Relaxed crystal structures

Au2Ir2Te5 (R-3m), relaxed in r2SCAN+rVV10:
{"group": "R-3m", "cell": {"a": 4.072, "c": 43.848}, "sites": [["Au", "6c", 0, 0, 0.3701], ["Ir", "6c", 0, 0, 0.4401], ["Te", "3a", 0, 0, 0], ["Te", "6c", 0, 0, 0.1364], ["Te", "6c", 0, 0, 0.2557]]}

Au2Ir2Te5 (R3m), relaxed in r2SCAN+rVV10:
{"group": "R3m", "cell": {"a": 4.011, "c": 46.438}, "sites": [["Te", "3a", 0, 0, 0], ["Ir", "3a", 0, 0, 0.6948], ["Te", "3a", 0, 0, 0.3901], ["Te", "3a", 0, 0, 0.1146], ["Ir", "3a", 0, 0, 0.8098], ["Te", "3a", 0, 0, 0.506], ["Au", "3a", 0, 0, 0.2134], ["Au", "3a", 0, 0, 0.5805], ["Te", "3a", 0, 0, 0.2771]]}

Au2Ir2Te5 (P-3m1), no spin, relaxed in r2SCAN+rVV10:
{"group": "P-3m1", "cell": {"a": 3.931, "c": 15.68}, "sites": [["Te", "1a", 0, 0, 0], ["Au", "2d", "1/3", "2/3", 0.1056], ["Te", "2d", "2/3", "1/3", 0.2322], ["Ir", "2c", 0, 0, 0.3291], ["Te", "2d", "1/3", "2/3", 0.4128]]}

Au2Ir2Te5 (C2/m), relaxed in r2SCAN+rVV10:
{"group": "C2/m", "cell": {"a": 41.096, "b": 3.969, "c": 5.47, "beta": 100.25}, "sites": [["Ir", "4i", 0.7922, 0, 0.0545], ["Ir", "4i", 0.3785, 0, 0.0973], ["Te", "4i", 0.441, 0, 0.3542], ["Te", "4i", 0.8536, 0, 0.3317], ["Te", "4i", 0.2646, 0, 0.2649], ["Te", "4i", 0.6818, 0, 0.1708], ["Te", "4i", 0.1022, 0, 0.1627], ["Au", "4i", 0.9734, 0, 0.1619], ["Au", "4i", 0.5238, 0, 0.2004]]}

Au2Ir2Te5 (P21/m), relaxed in r2SCAN+rVV10:
{"group": "P2_1/m", "cell": {"a": 6.998, "b": 3.979, "c": 61.565, "beta": 87.17}, "sites": [["Au", "2e", 0.8597, 0.25, 0.0047], ["Au", "2e", 0.5602, 0.75, 0.0137], ["Au", "2e", 0.2246, 0.25, 0.0267], ["Au", "2e", 0.939, 0.75, 0.0386], ["Au", "2e", 0.6522, 0.25, 0.0445], ["Au", "2e", 0.3679, 0.75, 0.0534], ["Au", "2e", 0.448, 0.75, 0.1086], ["Au", "2e", 0.4141, 0.75, 0.1972], ["Ir", "2e", 0.3506, 0.75, 0.2821], ["Ir", "2e", 0.3108, 0.75, 0.3696], ["Ir", "2e", 0.2689, 0.75, 0.4566], ["Ir", "2e", 0.9606, 0.25, 0.1083], ["Ir", "2e", 0.9115, 0.25, 0.1959], ["Ir", "2e", 0.8441, 0.25, 0.283], ["Ir", "2e", 0.8111, 0.25, 0.3696], ["Ir", "2e", 0.7688, 0.25, 0.4565], ["Te", "2e", 0.0657, 0.75, 0.0813], ["Te", "2e", 0.0588, 0.75, 0.1718], ["Te", "2e", 0.019, 0.75, 0.2619], ["Te", "2e", 0.9904, 0.75, 0.3481], ["Te", "2e", 0.9472, 0.75, 0.435], ["Te", "2e", 0.6385, 0.25, 0.088], ["Te", "2e", 0.5955, 0.25, 0.1749], ["Te", "2e", 0.5256, 0.25, 0.2613], ["Te", "2e", 0.4897, 0.25, 0.3482], ["Te", "2e", 0.4471, 0.25, 0.4349], ["Te", "2e", 0.8215, 0.75, 0.1331], ["Te", "2e", 0.7734, 0.75, 0.2205], ["Te", "2e", 0.6661, 0.75, 0.3047], ["Te", "2e", 0.6326, 0.75, 0.3913], ["Te", "2e", 0.59, 0.75, 0.4782], ["Te", "2e", 0.2686, 0.25, 0.1301], ["Te", "2e", 0.223, 0.25, 0.2185], ["Te", "2e", 0.1694, 0.25, 0.3043], ["Te", "2e", 0.1326, 0.25, 0.3913], ["Te", "2e", 0.0902, 0.25, 0.4781]]}

Au2Ir2Te5 (C2/m), relaxed in r2SCAN+rVV10:
{"group": "C2/m", "cell": {"a": 40.233, "b": 4.01, "c": 5.395, "beta": 98.21}, "sites": [["Ir", "4i", 0.3745, 0, 0.1223], ["Ir", "4i", 0.7955, 0, 0.5529], ["Te", "4i", 0.4395, 0, 0.3648], ["Te", "4i", 0.8973, 0, 0.8691], ["Te", "4i", 0.8539, 0, 0.3903], ["Te", "4i", 0.3144, 0, 0.8568], ["Te", "4i", 0.2657, 0, 0.2782], ["Au", "4i", 0.9747, 0, 0.1794], ["Au", "4i", 0.5248, 0, 0.1923]]}

Au2Ir2Te5 (Pm), relaxed in r2SCAN+rVV10:
{"group": "Pm", "cell": {"a": 78.973, "b": 4.003, "c": 5.431, "beta": 87.38}, "sites": [["Au", "1a", 0, 0, 0], ["Au", "1b", 0.22, 0.5, 0.8301], ["Au", "1b", 0.78, 0.5, 0.1694], ["Au", "1a", 0.4429, 0, 0.3619], ["Au", "1a", 0.4433, 0, 0.8556], ["Au", "1b", 0.4631, 0.5, 1.1035], ["Au", "1b", 0.4627, 0.5, 0.6022], ["Au", "1a", 0.4826, 0, 0.3401], ["Au", "1a", 0.4829, 0, 0.8399], ["Au", "1b", 0.5028, 0.5, 0.0774], ["Au", "1b", 0.5026, 0.5, 0.5793], ["Au", "1a", 0.5222, 0, 0.3197], ["Au", "1a", 0.5235, 0, 0.8151], ["Au", "1b", 0.5416, 0.5, 0.057], ["Au", "1b", 0.5431, 0.5, 0.5624], ["Au", "1a", 0.5611, 0, 0.3145], ["Ir", "1b", 0.0471, 0.5, 0.9626], ["Ir", "1a", 0.087, 0, 0.425], ["Ir", "1b", 0.133, 0.5, 0.4049], ["Ir", "1a", 0.1729, 0, 0.8672], ["Ir", "1a", 0.2671, 0, 0.792], ["Ir", "1b", 0.307, 0.5, 0.2545], ["Ir", "1a", 0.3529, 0, 0.2354], ["Ir", "1b", 0.3929, 0.5, 0.7025], ["Ir", "1b", 0.9529, 0.5, 0.0374], ["Ir", "1a", 0.913, 0, 0.575], ["Ir", "1b", 0.867, 0.5, 0.5951], ["Ir", "1a", 0.8271, 0, 0.1327], ["Ir", "1a", 0.7329, 0, 0.206], ["Ir", "1b", 0.693, 0.5, 0.7433], ["Ir", "1a", 0.6471, 0, 0.7605], ["Ir", "1b", 0.6073, 0.5, 0.2947], ["Te", "1b", 0.0169, 0.5, 0.7559], ["Te", "1a", 0.0353, 0, 0.2454], ["Te", "1a", 0.0577, 0, 0.6668], ["Te", "1b", 0.0775, 0.5, 0.1484], ["Te", "1b", 0.1019, 0.5, 0.6583], ["Te", "1a", 0.1181, 0, 0.1715], ["Te", "1a", 0.1425, 0, 0.6814], ["Te", "1b", 0.1623, 0.5, 0.1631], ["Te", "1b", 0.1847, 0.5, 0.5845], ["Te", "1a", 0.2031, 0, 0.0741], ["Te", "1a", 0.2369, 0, 0.5858], ["Te", "1b", 0.2553, 0.5, 0.0747], ["Te", "1b", 0.2777, 0.5, 0.496], ["Te", "1a", 0.2975, 0, -0.0227], ["Te", "1a", 0.3219, 0, 0.4881], ["Te", "1b", 0.3381, 0.5, 0.0013], ["Te", "1b", 0.3627, 0.5, 0.5111], ["Te", "1a", 0.3821, 0, -0.0045], ["Te", "1a", 0.4058, 0, 0.4289], ["Te", "1b", 0.4206, 0.5, 0.9547], ["Te", "1b", 0.9831, 0.5, 0.2442], ["Te", "1a", 0.9647, 0, 0.7547], ["Te", "1a", 0.9423, 0, 0.3333], ["Te", "1b", 0.9225, 0.5, 0.8517], ["Te", "1b", 0.8981, 0.5, 0.3417], ["Te", "1a", 0.8819, 0, 0.8285], ["Te", "1a", 0.8575, 0, 0.3185], ["Te", "1b", 0.8377, 0.5, 0.8368], ["Te", "1b", 0.8153, 0.5, 0.4153], ["Te", "1a", 0.7969, 0, 0.9255], ["Te", "1a", 0.7631, 0, 0.4134], ["Te", "1b", 0.7447, 0.5, 0.9235], ["Te", "1b", 0.7223, 0.5, 0.5019], ["Te", "1a", 0.7025, 0, 1.0199], ["Te", "1a", 0.6781, 0, 0.51], ["Te", "1b", 0.6619, 0.5, 0.996], ["Te", "1b", 0.6374, 0.5, 0.4848], ["Te", "1a", 0.6177, 0, 0.9995], ["Te", "1a", 0.5944, 0, 0.5703], ["Te", "1b", 0.5782, 0.5, 0.0617]]}

AuIr4Te10 (C2/m), no spin, relaxed in r2SCAN+rVV10:
{"group": "C2/m", "cell": {"a": 34.864, "b": 4.019, "c": 5.319, "beta": 90.51}, "sites": [["Au", "2a", 0, 0, 0], ["Ir", "4i", 0.6069, 0, 1.0015], ["Ir", "4i", 0.198, 0, 0.4948], ["Te", "4i", 0.5384, 0, 0.7668], ["Te", "4i", 0.08, 0, 0.2767], ["Te", "4i", 0.1313, 0, 0.7141], ["Te", "4i", 0.6759, 0, 0.2099], ["Te", "4i", 0.7321, 0, 0.7418]]}

Au2Ir2Te5 (P21/m), relaxed in r2SCAN+rVV10:
{"group": "P2_1/m", "cell": {"a": 19.279, "b": 4.023, "c": 5.499, "beta": 87.47}, "sites": [["Ir", "2e", 0.2559, 0.25, 0.463], ["Ir", "2e", 0.0934, 0.75, -0.0059], ["Te", "2e", 0.3708, 0.25, 0.7113], ["Te", "2e", 0.3071, 0.75, 0.194], ["Te", "2e", 0.213, 0.75, 0.7551], ["Te", "2e", 0.1326, 0.25, 0.2684], ["Te", "2e", 0.0338, 0.25, 0.7603], ["Au", "2e", 0.4578, 0.75, 0.1024], ["Au", "2e", 0.459, 0.75, 0.5934]]}

Au2Ir2Te5 (P21/m), relaxed in r2SCAN+rVV10:
{"group": "P2_1/m", "cell": {"a": 59.608, "b": 4.001, "c": 5.409, "beta": 88.71}, "sites": [["Au", "2e", 0.1458, 0.75, 0.4514], ["Au", "2e", 0.4356, 0.25, 0.3743], ["Au", "2e", 0.4594, 0.75, 0.1281], ["Au", "2e", 0.4619, 0.75, 0.6317], ["Au", "2e", 0.4852, 0.25, 0.8809], ["Au", "2e", 0.4875, 0.25, 0.3729], ["Ir", "2e", 0.0304, 0.75, 0.9975], ["Ir", "2e", 0.0833, 0.25, 0.4733], ["Ir", "2e", 0.2082, 0.25, 0.4296], ["Ir", "2e", 0.2611, 0.75, 0.9055], ["Ir", "2e", 0.3219, 0.25, 0.9033], ["Ir", "2e", 0.3747, 0.75, 0.3828], ["Te", "2e", 0.0106, 0.25, 0.7584], ["Te", "2e", 0.0431, 0.25, 0.2777], ["Te", "2e", 0.0693, 0.75, 0.7658], ["Te", "2e", 0.0991, 0.75, 0.1941], ["Te", "2e", 0.1234, 0.25, 0.691], ["Te", "2e", 0.1682, 0.25, 0.2117], ["Te", "2e", 0.1925, 0.75, 0.7088], ["Te", "2e", 0.2222, 0.75, 0.137], ["Te", "2e", 0.2484, 0.25, 0.6254], ["Te", "2e", 0.2809, 0.25, 0.1447], ["Te", "2e", 0.3023, 0.75, 0.6621], ["Te", "2e", 0.3347, 0.75, 0.1828], ["Te", "2e", 0.3609, 0.25, 0.6741], ["Te", "2e", 0.3919, 0.25, 0.1112], ["Te", "2e", 0.4133, 0.75, 0.6259]]}

Au2Ir2Te5 (P21/m), relaxed in r2SCAN+rVV10:
{"group": "P2_1/m", "cell": {"a": 5.342, "b": 4.033, "c": 39.597, "beta": 91.44}, "sites": [["Au", "2e", 0.0702, 0.25, 0.0362], ["Au", "2e", 0.2686, 0.25, 0.9466], ["Au", "2e", 0.367, 0.25, 0.4865], ["Au", "2e", 0.6693, 0.25, 0.9959], ["Ir", "2e", 0.1904, 0.25, 0.7757], ["Ir", "2e", 0.2829, 0.25, 0.1449], ["Ir", "2e", 0.653, 0.25, 0.6042], ["Ir", "2e", 0.8208, 0.25, 0.3158], ["Te", "2e", -0.0075, 0.25, 0.8786], ["Te", "2e", 0.0547, 0.25, 0.3745], ["Te", "2e", 0.0895, 0.25, 0.2054], ["Te", "2e", 0.4523, 0.25, 0.081], ["Te", "2e", 0.4244, 0.25, 0.8345], ["Te", "2e", 0.4581, 0.25, 0.6648], ["Te", "2e", 0.5714, 0.25, 0.2542], ["Te", "2e", 0.6265, 0.25, 0.4194], ["Te", "2e", 0.8753, 0.25, 0.5434], ["Te", "2e", 0.9406, 0.25, 0.714]]}
